Relaxed point defects in YCuZr2O6 (R-3m)

Each is one defect in a periodic cell, named by the atoms that it adds and removes. Nearby atoms may have rearranged, and its site needn't be the most stable one. Unless it was free, the lattice is the bulk crystal's, which may come from another functional.

O in place of one Cu atom (Cu8O55Y9Zr18, charge -1), loosely relaxed in r2SCAN:
90
Lattice="-10.6953 0 0 -5.3476 9.2624 0 -1.7825 -1.0292 -11.7437" pbc="T T T"
Y -12.474 -1.018 -11.742
Y -5.355 -1.024 -11.733
Y -14.259 2.068 -11.73
Y -8.934 5.149 -11.721
Y -16.047 5.16 -11.739
Y -12.455 5.158 -11.704
O -10.67 0.033 -10.804
O -7.159 0.02 -10.799
O -3.563 -0.01 -10.766
O -12.46 3.086 -10.782
O -8.918 3.066 -10.79
O -5.361 3.1 -10.802
O -14.265 6.199 -10.785
O -7.143 6.194 -10.758
O -10.68 6.204 -10.736
O -3.569 2.083 -9.257
O -8.91 5.1 -9.263
O -10.745 8.283 -9.259
O -7.077 8.278 -9.264
O -10.695 2.069 -9.214
O -7.126 2.07 -9.237
O -12.488 5.151 -9.249
O -5.34 5.151 -9.249
O -14.263 8.243 -9.234
Zr -10.685 0.016 -8.743
Zr -7.14 0.016 -8.737
Zr -3.562 -0.042 -8.711
Zr -12.484 3.099 -8.731
Zr -8.911 3.087 -8.731
Zr -5.342 3.102 -8.74
Zr -14.263 6.175 -8.736
Zr -10.638 6.219 -8.687
Zr -7.179 6.217 -8.706
O -8.91 7.228 -7.873
O -12.495 1.037 -7.682
O -8.902 1.035 -7.675
O -5.336 1.044 -7.682
O -14.26 4.123 -7.685
O -10.694 4.145 -7.689
O -7.127 4.135 -7.692
O -16.045 7.206 -7.684
O -12.473 7.21 -7.686
Cu -8.902 1.022 -5.864
Cu -12.437 1.129 -5.875
Cu -5.398 1.132 -5.875
Cu -10.771 4.025 -5.884
Cu -7.051 4.019 -5.886
Cu -3.568 4.112 -5.876
Cu -15.941 7.221 -5.878
Cu -12.587 7.23 -5.88
O -8.921 6.226 -4.881
O -8.915 7.538 -4.183
O -8.908 1.019 -4.05
O -5.382 1.072 -4.059
O -1.76 1.076 -4.059
O -10.773 4.005 -4.068
O -7.059 4.006 -4.069
O -3.566 4.114 -4.066
O -12.538 7.246 -4.07
O -5.293 7.242 -4.067
Zr -8.918 5.09 -3.128
Zr -10.72 2.063 -3.019
Zr -7.115 2.062 -3.036
Zr -3.562 2.072 -3
Zr -12.475 5.148 -3.02
Zr -5.352 5.151 -3.03
Zr -14.263 8.232 -3.02
Zr -10.718 8.252 -3.033
Zr -7.111 8.252 -3.028
O -10.681 6.188 -2.658
O -7.151 6.187 -2.658
O -10.701 0.007 -2.498
O -7.129 -0.001 -2.488
O -3.567 0.017 -2.542
O -12.51 3.104 -2.46
O -8.921 3.09 -2.527
O -5.312 3.104 -2.466
O -14.258 6.156 -2.502
O -10.706 2.069 -0.97
O -7.13 2.074 -0.998
O -12.438 5.182 -0.971
O -8.916 5.196 -0.99
O -5.388 5.189 -0.984
O -14.272 8.23 -0.97
O -10.68 8.212 -0.985
O -7.14 8.219 -0.983
O -3.558 2.042 -0.948
Y -8.911 3.115 -0.054
Y -7.131 0.01 -0.029
Y -5.352 3.098 -0.027

O in place of one Cu atom (Cu8O55Y9Zr18, charge -3), relaxed in r2SCAN:
90
Lattice="-10.6953 0 0 -5.3476 9.2624 0 -1.7825 -1.0292 -11.7437" pbc="T T T"
Y -7.115 2.042 -11.734
Y -16.02 5.136 -11.705
Y -8.906 5.133 -11.74
Y -12.456 5.181 -11.662
Y -10.72 8.196 -11.713
O -10.672 0.048 -10.795
O -3.51 -0.021 -10.755
O -12.401 3.02 -10.777
O -8.962 3.026 -10.805
O -5.307 3.051 -10.778
O -7.128 6.208 -10.787
O -7.129 0.028 -10.738
O -10.624 6.147 -10.699
O -14.27 6.16 -10.718
O -8.846 5.06 -9.259
O -10.699 8.244 -9.265
O -7.126 2.087 -9.239
O -3.522 2.07 -9.233
O -12.47 5.094 -9.243
O -5.35 5.117 -9.228
O -14.26 8.23 -9.232
O -7.044 8.236 -9.244
O -10.666 2.046 -9.101
Zr -3.539 -0.07 -8.721
Zr -10.663 -0.014 -8.75
Zr -7.101 -0.009 -8.714
Zr -12.46 3.069 -8.74
Zr -8.883 3.069 -8.732
Zr -5.317 3.063 -8.717
Zr -14.235 6.155 -8.688
Zr -10.609 6.194 -8.676
Zr -7.141 6.184 -8.726
O -8.876 7.175 -7.862
O -5.328 1.024 -7.771
O -12.453 7.179 -7.774
O -12.498 0.984 -7.666
O -8.832 0.994 -7.656
O -14.252 4.112 -7.666
O -10.654 4.169 -7.665
O -16.015 7.173 -7.664
O -7.107 4.104 -7.648
Cu -8.873 1.019 -5.851
Cu -12.414 1.088 -5.867
Cu -5.367 1.152 -5.939
Cu -10.704 4.029 -5.868
Cu -3.602 4.139 -5.85
Cu -15.92 7.142 -5.85
Cu -12.603 7.154 -5.943
Cu -7.03 4.045 -5.842
O -10.858 8.313 -5.424
O -1.694 1.065 -4.063
O -5.318 1.459 -4.124
O -10.669 4.011 -4.067
O -12.883 6.953 -4.137
O -8.93 1.047 -4.044
O -7.077 4.118 -4.031
O -3.59 4.136 -4.032
O -8.66 7.071 -4.016
O -5.319 7.15 -4.036
Zr -10.592 8.184 -3.561
Zr -8.888 5.206 -3.055
Zr -10.675 2.044 -3.026
Zr -7.072 2.032 -3.041
Zr -3.578 2.08 -3.005
Zr -12.51 5.16 -3.004
Zr -14.216 8.191 -3.021
Zr -7.153 8.184 -3.036
Zr -5.327 5.137 -2.914
O -10.737 6.214 -2.776
O -7.02 -0.076 -2.742
O -3.606 0.011 -2.725
O -10.667 -0.043 -2.494
O -12.487 3.101 -2.484
O -8.867 3.087 -2.486
O -7.049 6.13 -2.382
O -5.318 3.143 -2.342
O -14.294 6.128 -2.32
O -10.696 2.042 -0.986
O -7.093 1.958 -1.001
O -8.974 5.21 -1.007
O -14.175 8.256 -0.963
O -7.184 8.254 -0.986
O -3.535 1.987 -0.946
O -12.392 5.167 -0.935
O -5.338 5.139 -0.828
O -10.651 8.194 -0.832
Y -8.888 3.075 -0.132
Y -16.012 9.256 -0.05
Y -12.449 3.074 -0.002
Y -12.401 9.216 0

O in place of one Cu atom (Cu8O55Y9Zr18, charge -2, atomic moments summing to 0.9 μB), loosely relaxed in r2SCAN:
90
Lattice="-10.6953 0 0 -5.3476 9.2624 0 -1.7825 -1.0292 -11.7437" pbc="T T T"
Y -14.226 2.045 -11.734
Y -7.117 2.043 -11.736
Y -16.025 5.138 -11.716
Y -8.905 5.131 -11.738
Y -12.457 5.167 -11.699
O -10.653 0.037 -10.795
O -7.13 0.001 -10.771
O -3.518 -0.03 -10.762
O -12.401 3.037 -10.776
O -8.955 3.025 -10.795
O -5.312 3.062 -10.776
O -14.251 6.171 -10.752
O -7.126 6.202 -10.775
O -10.647 6.163 -10.728
O -12.47 5.107 -9.251
O -8.86 5.068 -9.268
O -10.701 8.248 -9.269
O -7.044 8.24 -9.251
O -7.114 2.067 -9.248
O -3.527 2.065 -9.244
O -5.332 5.124 -9.233
O -14.246 8.218 -9.233
O -10.669 2.043 -9.114
Zr -3.534 -0.072 -8.72
Zr -10.658 -0.016 -8.744
Zr -7.102 -0.013 -8.736
Zr -12.458 3.072 -8.732
Zr -8.885 3.067 -8.731
Zr -5.316 3.069 -8.731
Zr -14.235 6.152 -8.718
Zr -10.612 6.193 -8.692
Zr -7.149 6.19 -8.718
O -8.88 7.18 -7.852
O -12.498 0.986 -7.672
O -8.831 0.992 -7.671
O -5.319 1.023 -7.729
O -14.244 4.106 -7.662
O -7.102 4.097 -7.663
O -10.655 4.164 -7.675
O -16.011 7.176 -7.666
O -12.441 7.177 -7.735
Cu -8.902 1.031 -5.867
Cu -5.33 0.959 -5.885
Cu -12.408 1.078 -5.87
Cu -10.69 4.035 -5.873
Cu -7.062 4.077 -5.858
Cu -15.975 7.152 -5.857
Cu -12.434 7.209 -5.889
Cu -3.58 4.126 -5.85
O -11.014 8.397 -5.292
O -8.928 1.047 -4.061
O -1.705 1.049 -4.063
O -5.286 1.454 -4.115
O -10.662 4.035 -4.069
O -12.89 6.92 -4.141
O -7.091 4.12 -4.049
O -3.587 4.131 -4.034
O -8.725 7.113 -3.97
O -5.334 7.161 -4.045
Zr -10.563 8.181 -3.331
Zr -7.079 2.042 -3.05
Zr -8.886 5.196 -3.066
Zr -10.671 2.043 -3.038
Zr -3.568 2.098 -3.006
Zr -12.517 5.146 -3.007
Zr -14.229 8.191 -3.033
Zr -7.136 8.183 -3.045
Zr -5.331 5.135 -2.928
O -7.046 -0.064 -2.715
O -3.585 0.03 -2.657
O -10.744 6.199 -2.716
O -10.661 -0.037 -2.498
O -12.474 3.095 -2.498
O -8.866 3.083 -2.491
O -5.327 3.142 -2.36
O -7.053 6.127 -2.407
O -14.302 6.131 -2.335
O -10.694 2.044 -0.991
O -7.095 1.974 -1.011
O -8.957 5.197 -1.016
O -14.189 8.248 -0.974
O -10.649 8.196 -0.963
O -7.16 8.241 -0.994
O -3.532 2.019 -0.946
O -12.413 5.153 -0.939
O -5.342 5.138 -0.843
Y -8.889 3.072 -0.122
Y -10.66 -0.004 -0.043
Y -12.412 9.223 -0.037
Y -8.924 9.236 -0.004

O in place of one Zr atom (Cu9O55Y9Zr17, charge -2), loosely relaxed in r2SCAN:
90
Lattice="-10.6953 0 0 -5.3476 9.2624 0 -1.7825 -1.0292 -11.7437" pbc="T T T"
Y -3.579 2.051 -11.716
Y -12.478 5.16 -11.71
Y -5.363 5.151 -11.708
Y -5.42 -0.99 -11.536
O -10.696 -0.034 -10.801
O -5.398 3.026 -10.755
O -8.882 3.119 -10.794
O -7.261 6.234 -10.829
O -14.236 6.255 -10.756
O -7.215 0.045 -10.73
O -3.541 -0.042 -10.747
O -12.484 3.085 -10.738
O -10.635 6.168 -10.739
O -10.685 2.06 -9.271
O -5.37 5.157 -9.318
O -7.148 2.055 -9.153
O -3.584 2.056 -9.214
O -12.485 5.157 -9.228
O -7.124 8.245 -9.198
O -10.743 8.261 -9.21
O -8.931 5.128 -9.132
O -14.273 8.252 -9.145
Zr -10.71 -0.002 -8.76
Zr -7.155 6.19 -8.78
Zr -7.173 0.021 -8.679
Zr -3.554 0.001 -8.711
Zr -12.484 3.089 -8.725
Zr -8.917 3.089 -8.75
Zr -5.368 3.092 -8.726
Zr -14.28 6.19 -8.729
Zr -10.703 6.162 -8.702
O -12.471 1.04 -7.719
O -8.962 1.058 -7.685
O -14.298 4.144 -7.699
O -10.748 4.091 -7.669
O -7.079 4.149 -7.72
O -16.078 7.158 -7.723
O -12.481 7.186 -7.661
O -8.924 7.243 -7.722
O -5.339 1.031 -7.634
Cu -8.855 1.076 -5.89
Cu -12.46 1.312 -5.933
Cu -7.093 4.037 -5.925
Cu -14.207 4.122 -5.88
Cu -15.87 7.072 -5.932
Cu -12.448 7.128 -5.85
Cu -9.167 7.071 -5.942
Cu -5.306 1.019 -5.82
Cu -10.794 4.134 -5.847
O -12.436 1.568 -4.174
O -9.381 6.895 -4.187
O -4.948 6.977 -4.17
O -8.801 1.062 -4.107
O -7.096 3.985 -4.139
O -3.486 4.113 -4.06
O -5.298 1.001 -4.001
O -10.763 4.152 -4.029
O -12.445 7.138 -4.037
Zr -7.121 2.057 -3.054
Zr -3.478 2.13 -3.056
Zr -10.719 8.125 -3.054
Zr -10.718 2.057 -3.012
Zr -8.938 5.164 -3.021
Zr -5.347 5.195 -3.038
Zr -14.315 8.208 -3.029
Zr -12.482 5.148 -2.907
O -3.456 -0.064 -2.795
O -7.616 8.449 -2.568
O -7.133 -0.047 -2.504
O -10.531 0.101 -2.499
O -8.919 3.095 -2.525
O -5.302 3.113 -2.508
O -7.135 5.952 -2.51
O -14.215 6.143 -2.376
O -12.485 3.151 -2.311
O -10.755 6.147 -2.312
O -7.355 8.361 -1.111
O -3.572 1.931 -0.984
O -7.139 2.071 -0.998
O -10.589 8.298 -0.983
O -10.701 2.104 -0.915
O -8.961 5.131 -0.918
O -5.315 5.159 -0.933
O -14.261 8.196 -0.93
O -12.494 5.156 -0.805
Y -10.69 0.024 -0.169
Y -7.149 6.153 -0.182
Y -7.133 0.002 -0.11
Y -5.347 3.091 -0.102
Y -8.916 3.093 -0.001

O in place of one Zr atom (Cu9O55Y9Zr17, charge -4), loosely relaxed in r2SCAN:
90
Lattice="-10.6953 0 0 -5.3476 9.2624 0 -1.7825 -1.0292 -11.7437" pbc="T T T"
Y -14.221 2.088 -11.7
Y -16 5.156 -11.688
Y -7.105 2.07 -11.597
O -10.648 0.023 -10.799
O -3.641 -0.027 -10.777
O -12.385 3.129 -10.755
O -7.244 6.08 -10.769
O -14.174 6.245 -10.755
O -7.084 -0.035 -10.749
O -5.313 3.095 -10.691
O -8.899 3.211 -10.744
O -10.545 6.186 -10.696
O -7.087 8.241 -9.35
O -5.286 5.216 -9.27
O -10.643 2.057 -9.24
O -7.136 2.051 -9.227
O -3.473 2.074 -9.245
O -12.432 5.178 -9.211
O -14.239 8.265 -9.202
O -10.696 8.231 -9.106
O -8.899 5.142 -8.911
Zr -10.681 0.004 -8.769
Zr -3.533 0 -8.768
Zr -7.106 6.191 -8.761
Zr -7.114 -0.005 -8.727
Zr -12.414 3.102 -8.749
Zr -8.903 3.088 -8.723
Zr -5.281 3.115 -8.701
Zr -14.215 6.214 -8.75
Zr -10.662 6.192 -8.701
O -5.257 1.111 -7.773
O -6.942 4.123 -7.753
O -12.428 0.975 -7.727
O -8.897 1.042 -7.701
O -14.24 4.135 -7.699
O -16.07 7.25 -7.72
O -12.502 7.206 -7.651
O -8.769 7.338 -7.707
O -10.758 4.042 -7.641
Cu -5.657 0.914 -6.039
Cu -7.333 3.925 -6.023
Cu -8.904 1.037 -5.9
Cu -12.397 1.303 -5.949
Cu -14.037 4.245 -5.895
Cu -15.782 7.123 -5.944
Cu -9.082 7.138 -5.946
Cu -10.785 4.113 -5.828
Cu -12.49 7.156 -5.835
O -6.031 0.706 -4.34
O -7.712 3.762 -4.318
O -12.401 1.606 -4.196
O -9.347 6.949 -4.206
O -15.532 6.977 -4.19
O -8.953 1.021 -4.102
O -13.968 4.284 -4.081
O -10.724 4.186 -4.013
O -12.447 7.159 -4.017
Zr -7.185 2.037 -3.137
O -5.322 3.092 -3.078
Zr -8.908 5.155 -3.094
Zr -5.106 5.205 -3.061
Zr -10.691 8.249 -3.084
Zr -10.696 2.002 -2.957
Zr -3.386 2.236 -3.049
Zr -14.309 8.254 -2.96
Zr -12.36 5.218 -2.888
O -3.903 0.365 -2.834
O -6.982 5.722 -2.727
O -10.572 0.066 -2.452
O -7.246 -0.006 -2.377
O -8.976 2.998 -2.391
O -12.388 3.182 -2.28
O -14.142 6.204 -2.296
O -10.676 6.201 -2.324
O -8.313 7.597 -1.524
O -7.091 8.281 -1.097
O -6.967 2.165 -1.012
O -3.601 2.171 -0.958
O -5.217 5.022 -0.978
O -8.903 5.075 -0.983
O -10.736 8.3 -0.967
O -10.715 2.033 -0.824
O -12.414 5.19 -0.784
O -14.3 8.208 -0.823
Y -7.102 6.14 -0.336
Y -3.576 0.015 -0.193
Y -7.122 0.036 -0.087
Y -8.872 3.086 -0.072
Y -10.586 6.237 -0.009
Y -5.355 9.253 -0.026

O in place of one Zr atom (Cu9O55Y9Zr17, charge -6), loosely relaxed in r2SCAN:
90
Lattice="-10.6953 0 0 -5.3476 9.2624 0 -1.7825 -1.0292 -11.7437" pbc="T T T"
Y -7.134 2.107 -11.74
Y -12.453 5.194 -11.729
Y -5.383 5.203 -11.685
Y -14.247 2.126 -11.618
Y -10.684 2.157 -11.622
O -7.216 0.055 -10.76
O -10.687 0.004 -10.734
O -3.478 0.054 -10.704
O -5.386 3.154 -10.685
O -8.882 3.259 -10.706
O -10.641 6.132 -10.705
O -7.197 6.189 -10.7
O -14.265 6.275 -10.708
O -12.476 3.182 -10.642
O -10.679 2.091 -9.251
O -10.726 8.304 -9.307
O -7.141 2.084 -9.2
O -5.328 5.222 -9.177
O -3.577 2.123 -9.15
O -12.493 5.246 -9.124
O -14.262 8.284 -9.108
O -7.108 8.284 -9.127
O -8.933 5.239 -8.957
Zr -3.562 0.044 -8.702
Zr -10.698 0.051 -8.725
Zr -7.133 0.057 -8.744
Zr -5.375 3.141 -8.665
Zr -8.91 3.17 -8.701
Zr -14.268 6.239 -8.692
Zr -7.14 6.237 -8.7
Zr -10.692 6.275 -8.697
Zr -12.467 3.161 -8.636
O -7.092 4.125 -7.754
O -5.363 1.045 -7.689
O -12.449 1.103 -7.664
O -8.939 1.128 -7.701
O -10.748 4.064 -7.674
O -9.011 7.449 -7.653
O -14.263 4.172 -7.626
O -16.055 7.251 -7.648
O -12.417 7.316 -7.632
Cu -8.909 6.455 -6.102
Cu -8.688 0.983 -5.93
Cu -5.482 1.119 -5.878
Cu -12.456 1.41 -5.878
Cu -6.907 3.941 -5.943
Cu -15.829 7.115 -5.867
Cu -14.176 4.154 -5.802
Cu -10.811 4.181 -5.84
Cu -12.53 7.25 -5.82
O -8.711 4.807 -5.242
O -8.597 0.876 -4.164
O -6.409 3.713 -4.221
O -9.444 7.239 -4.217
O -5.423 1.024 -4.078
O -1.774 1.59 -4.11
O -4.933 6.995 -4.108
O -11.033 4.214 -4.002
O -3.486 4.163 -3.979
O -12.546 7.22 -4.012
Zr -9.074 5.341 -3.306
Zr -7.083 2.096 -3.058
Zr -10.769 2.191 -2.964
Zr -5.32 5.136 -3.05
Zr -14.282 8.264 -2.999
Zr -10.625 8.317 -2.993
Zr -3.488 2.078 -2.872
O -8.901 3.153 -2.878
Zr -12.523 5.216 -2.861
O -7.19 5.856 -2.711
O -10.502 0.231 -2.528
O -7.107 0.023 -2.359
O -3.669 0.158 -2.425
O -10.783 6.232 -2.352
O -5.23 3.027 -2.279
O -14.233 6.193 -2.294
O -12.503 3.168 -2.204
O -8.989 5.111 -0.951
O -10.625 2.21 -0.876
O -7.226 2.189 -0.943
O -5.352 5.19 -0.936
O -14.285 8.251 -0.889
O -12.485 5.209 -0.755
O -10.652 8.26 -0.844
O -7.125 8.281 -0.826
O -3.502 2.091 -0.736
Y -7.183 6.233 -0.321
Y -10.734 0.041 -0.16
Y -7.137 0.055 -0.076
Y -3.504 0.004 -0.028

O in place of one Zr atom (Cu9O55Y9Zr17, charge -1, atomic moments summing to 1 μB), loosely relaxed in r2SCAN:
90
Lattice="-10.6953 0 0 -5.3476 9.2624 0 -1.7825 -1.0292 -11.7437" pbc="T T T"
Y -3.58 2.051 -11.719
Y -12.48 5.159 -11.719
Y -5.366 5.153 -11.706
Y -5.418 -0.99 -11.535
O -10.704 -0.035 -10.799
O -5.393 3.032 -10.754
O -8.883 3.122 -10.795
O -14.238 6.248 -10.762
O -7.262 6.237 -10.828
O -7.215 0.041 -10.73
O -3.536 -0.043 -10.743
O -12.488 3.087 -10.747
O -10.637 6.165 -10.746
O -10.686 2.062 -9.274
O -5.37 5.161 -9.313
O -7.147 2.054 -9.162
O -3.583 2.056 -9.21
O -12.486 5.158 -9.232
O -7.124 8.242 -9.171
O -10.742 8.258 -9.212
O -8.931 5.13 -9.131
O -14.275 8.247 -9.147
Zr -10.71 0.003 -8.764
Zr -8.915 3.088 -8.758
Zr -7.158 6.186 -8.783
Zr -7.173 0.021 -8.686
Zr -3.556 0.001 -8.712
Zr -12.486 3.09 -8.741
Zr -5.369 3.091 -8.731
Zr -14.277 6.186 -8.743
Zr -10.703 6.163 -8.718
O -12.469 1.053 -7.712
O -8.959 1.057 -7.685
O -14.293 4.146 -7.693
O -10.753 4.091 -7.665
O -7.079 4.144 -7.717
O -16.073 7.156 -7.705
O -12.481 7.182 -7.657
O -8.936 7.237 -7.713
O -5.341 1.029 -7.633
Cu -8.841 1.078 -5.891
Cu -12.456 1.354 -5.936
Cu -7.088 4.022 -5.923
Cu -14.191 4.12 -5.878
Cu -15.879 7.071 -5.925
Cu -12.432 7.121 -5.851
Cu -9.191 7.054 -5.94
Cu -5.303 1.018 -5.821
Cu -10.805 4.133 -5.847
O -12.43 1.571 -4.185
O -9.378 6.894 -4.191
O -4.96 6.982 -4.182
O -8.797 1.058 -4.109
O -7.091 3.985 -4.137
O -3.488 4.11 -4.065
O -5.298 1.002 -4.005
O -10.765 4.153 -4.038
O -12.441 7.144 -4.043
Zr -10.714 2.061 -3.004
Zr -7.12 2.058 -3.044
Zr -3.481 2.128 -3.043
Zr -8.935 5.161 -3.013
Zr -5.35 5.18 -3.024
Zr -10.717 8.131 -3.039
Zr -14.305 8.22 -3.016
Zr -12.484 5.148 -2.897
O -3.46 -0.06 -2.798
O -7.618 8.446 -2.57
O -7.129 -0.047 -2.5
O -10.528 0.103 -2.5
O -8.919 3.093 -2.531
O -5.299 3.107 -2.504
O -7.132 5.953 -2.513
O -14.223 6.149 -2.395
O -12.484 3.15 -2.313
O -10.754 6.145 -2.314
O -7.358 8.363 -1.114
O -3.57 1.934 -0.979
O -7.14 2.07 -0.993
O -10.59 8.296 -0.979
O -10.701 2.104 -0.917
O -8.959 5.13 -0.922
O -5.313 5.156 -0.934
O -14.26 8.196 -0.93
O -12.503 5.16 -0.812
Y -10.692 0.025 -0.173
Y -7.15 6.155 -0.187
Y -7.135 0.002 -0.101
Y -5.347 3.09 -0.089
Y -8.916 3.093 0

O in place of one Zr atom (Cu9O55Y9Zr17, charge -3, atomic moments summing to 0.9 μB), loosely relaxed in r2SCAN:
90
Lattice="-10.6953 0 0 -5.3476 9.2624 0 -1.7825 -1.0292 -11.7437" pbc="T T T"
Y -12.462 5.112 -11.686
Y -16.022 5.17 -11.696
Y -10.66 8.185 -11.594
O -10.643 -0.018 -10.771
O -8.859 3.05 -10.762
O -5.374 3.006 -10.762
O -7.147 0.053 -10.73
O -3.552 0.058 -10.705
O -12.482 3.04 -10.733
O -10.712 6.101 -10.694
O -14.207 6.234 -10.741
O -7.108 6.192 -10.74
O -5.302 5.118 -9.271
O -10.678 2.062 -9.229
O -12.486 5.111 -9.193
O -8.899 5.122 -9.176
O -14.233 8.228 -9.154
O -10.699 8.197 -9.229
O -7.104 8.246 -9.231
O -7.117 2.058 -9.114
O -3.559 2.086 -9.14
Zr -10.681 -0.013 -8.758
Zr -7.109 6.181 -8.751
Zr -7.12 -0.001 -8.709
Zr -3.534 -0.007 -8.713
Zr -12.462 3.068 -8.706
Zr -8.894 3.077 -8.745
Zr -5.342 3.089 -8.725
Zr -10.687 6.133 -8.699
Zr -14.245 6.169 -8.713
O -5.321 0.941 -7.718
O -12.444 1 -7.698
O -8.931 1.028 -7.683
O -10.7 4.096 -7.652
O -7.066 4.156 -7.692
O -16.056 7.169 -7.721
O -12.446 7.169 -7.654
O -8.865 7.226 -7.735
O -14.269 4.15 -7.65
Cu -5.419 1.317 -5.974
Cu -9.136 6.943 -5.987
Cu -8.864 1.079 -5.884
Cu -12.439 1.299 -5.92
Cu -7.124 4.071 -5.89
Cu -15.813 7.087 -5.934
Cu -10.765 4.116 -5.831
Cu -14.205 4.194 -5.846
Cu -12.427 7.054 -5.845
O -9.452 6.691 -4.283
O -1.776 1.593 -4.166
O -5.424 1.682 -4.247
O -15.583 7.009 -4.175
O -8.847 1.1 -4.092
O -7.184 4.072 -4.091
O -10.782 4.092 -4.017
O -3.501 4.183 -4.026
O -12.419 7.035 -4.028
O -3.885 0.074 -3.436
Zr -7.115 2.105 -3.07
Zr -3.562 2.211 -3.13
Zr -10.75 2.038 -2.997
Zr -8.867 5.115 -2.981
Zr -5.351 5.28 -2.955
Zr -10.745 7.943 -3.017
Zr -14.31 8.26 -3.026
Zr -12.494 5.114 -2.886
O -8.461 8.325 -2.805
O -7.022 -0.022 -2.662
O -10.577 0.064 -2.526
O -8.936 3.087 -2.477
O -7.132 6.054 -2.494
O -5.323 3.247 -2.393
O -12.518 3.147 -2.299
O -10.721 6.05 -2.272
O -14.206 6.185 -2.333
O -3.596 1.821 -1.093
O -7.119 2.032 -1
O -10.608 8.252 -0.968
O -10.704 2.074 -0.912
O -8.898 5.117 -0.876
O -5.311 5.226 -0.866
O -14.196 8.263 -0.944
O -12.491 5.144 -0.794
O -7.174 8.277 -0.713
Y -7.078 0.009 -0.061
Y -5.332 3.09 -0.105
Y -7.128 6.219 -0.094
Y -5.369 9.25 -0.125
Y -8.898 3.072 -0.004
Y -1.797 3.061 -0.001

O in place of one Zr atom (Cu9O55Y9Zr17, charge -5, atomic moments summing to 1 μB), relaxed in r2SCAN:
90
Lattice="-10.6953 0 0 -5.3476 9.2624 0 -1.7825 -1.0292 -11.7437" pbc="T T T"
Y -12.457 5.171 -11.705
Y -5.377 5.203 -11.694
Y -14.254 2.116 -11.639
Y -10.689 2.137 -11.592
O -7.205 0.061 -10.756
O -10.717 -0.004 -10.725
O -3.462 0.044 -10.708
O -5.389 3.14 -10.706
O -8.881 3.238 -10.71
O -10.62 6.105 -10.71
O -7.191 6.2 -10.713
O -14.276 6.262 -10.712
O -12.484 3.151 -10.639
O -10.716 8.282 -9.297
O -10.676 2.091 -9.231
O -7.135 2.081 -9.188
O -3.592 2.104 -9.152
O -12.501 5.226 -9.158
O -5.33 5.196 -9.194
O -14.261 8.277 -9.135
O -7.114 8.267 -9.092
O -8.913 5.197 -8.952
Zr -10.701 0.035 -8.716
Zr -7.128 0.039 -8.741
Zr -3.561 0.024 -8.711
Zr -8.903 3.145 -8.705
Zr -5.367 3.128 -8.694
Zr -14.266 6.23 -8.696
Zr -10.691 6.23 -8.713
Zr -7.134 6.218 -8.728
Zr -12.478 3.149 -8.633
O -5.365 1.023 -7.668
O -12.458 1.099 -7.669
O -8.942 1.103 -7.705
O -10.762 4.095 -7.672
O -7.06 4.113 -7.708
O -16.035 7.226 -7.653
O -8.983 7.345 -7.688
O -14.265 4.16 -7.626
O -12.429 7.284 -7.64
Cu -8.651 0.934 -5.949
Cu -5.399 1.03 -5.857
Cu -12.496 1.367 -5.881
Cu -7.119 4.083 -5.869
Cu -9.181 6.956 -5.903
Cu -15.814 7.118 -5.87
Cu -14.165 4.167 -5.807
Cu -10.803 4.261 -5.846
Cu -12.46 7.23 -5.819
O -8.673 5.084 -5.345
O -8.437 0.795 -4.205
O -6.475 3.739 -4.228
O -5.362 1.04 -4.054
O -1.806 1.583 -4.118
O -4.928 7 -4.111
O -9.411 7.244 -4.127
O -11.008 4.24 -4.013
O -3.498 4.181 -3.989
O -12.51 7.212 -4.001
Zr -9.064 5.303 -3.243
Zr -7.083 2.076 -3.06
Zr -10.815 2.216 -2.984
O -8.909 3.134 -2.981
Zr -5.313 5.151 -3.046
Zr -14.262 8.263 -3.023
Zr -3.517 2.048 -2.888
Zr -12.524 5.221 -2.865
Zr -10.645 8.319 -2.914
O -7.192 5.862 -2.697
O -10.462 0.265 -2.593
O -3.673 0.137 -2.388
O -7.075 0.02 -2.322
O -5.246 3.038 -2.304
O -14.226 6.194 -2.3
O -10.756 6.22 -2.328
O -12.524 3.178 -2.228
O -7.248 2.189 -0.955
O -8.983 5.072 -0.966
O -10.628 2.223 -0.906
O -5.345 5.188 -0.942
O -14.282 8.256 -0.909
O -3.512 2.084 -0.755
O -12.481 5.204 -0.763
O -10.654 8.243 -0.799
O -7.117 8.273 -0.842
Y -7.176 6.224 -0.323
Y -10.73 0.048 -0.213
Y -3.494 0 -0.017
Y -7.143 0.051 -0.037
Y -5.358 3.128 -0.013
